Relaxed structures: P-3m1 PtS2(0001) on P63/mmc MoTe2(0001)

1 cell of PtS2(0001) on 1 of MoTe2(0001), with [2-1-10] along [11-20]; the film is strained by −0.3% and −0.3% in the plane and +0.5% along its normal. The learned potential PET-MAD placed the film on the substrate, for up to three pairs of terminations. DFT then relaxed up to 6 Å on each side of the interface, with the rest of the substrate held and the rest of the film rigid, and the same atoms of each slab alone.

The interface (4 Mo, 5 Pt, 10 S and 8 Te atoms), relaxed in r2SCAN+rVV10:
27
Lattice="3.5458 0 0 -1.7729 3.0708 0 0 0 64" pbc="T T F"
Te 1.768 1.024 6.658
Mo -0.007 2.048 8.447
Te 1.767 1.024 10.241
Te 0 2.047 13.719
Mo 1.773 1.024 15.514
Te 0 2.047 17.31
Te 1.773 1.024 20.839
Mo 0 2.047 22.634
Te 1.773 1.024 24.429
Te -0.044 2.076 27.868
Mo 1.729 1.053 29.662
Te -0.046 2.078 31.446
S 3.481 0.046 34.462
Pt 1.708 1.07 35.693
S -0.065 2.094 36.921
S 3.475 0.056 39.585
Pt 1.702 1.079 40.816
S -0.071 2.103 42.047
S 3.475 0.056 44.702
Pt 1.702 1.079 45.933
S -0.071 2.103 47.164
S 3.475 0.056 49.819
Pt 1.702 1.079 51.05
S -0.071 2.103 52.281
S 3.471 0.051 54.922
Pt 1.698 1.071 56.141
S -0.075 2.096 57.383

The strained slab of P-3m1 PtS2(0001) alone (5 Pt and 10 S atoms), relaxed in r2SCAN+rVV10:
15
Lattice="3.5458 0 0 -1.7729 3.0708 0 0 0 36" pbc="T T F"
S 3.461 0.062 6.556
Pt 1.688 1.083 7.797
S -0.084 2.108 9.017
S 3.464 0.068 11.645
Pt 1.692 1.091 12.876
S -0.081 2.115 14.107
S 3.464 0.068 16.762
Pt 1.692 1.091 17.993
S -0.081 2.115 19.224
S 3.464 0.068 21.879
Pt 1.692 1.091 23.11
S -0.081 2.115 24.341
S 3.46 0.063 26.982
Pt 1.687 1.084 28.201
S -0.085 2.108 29.444
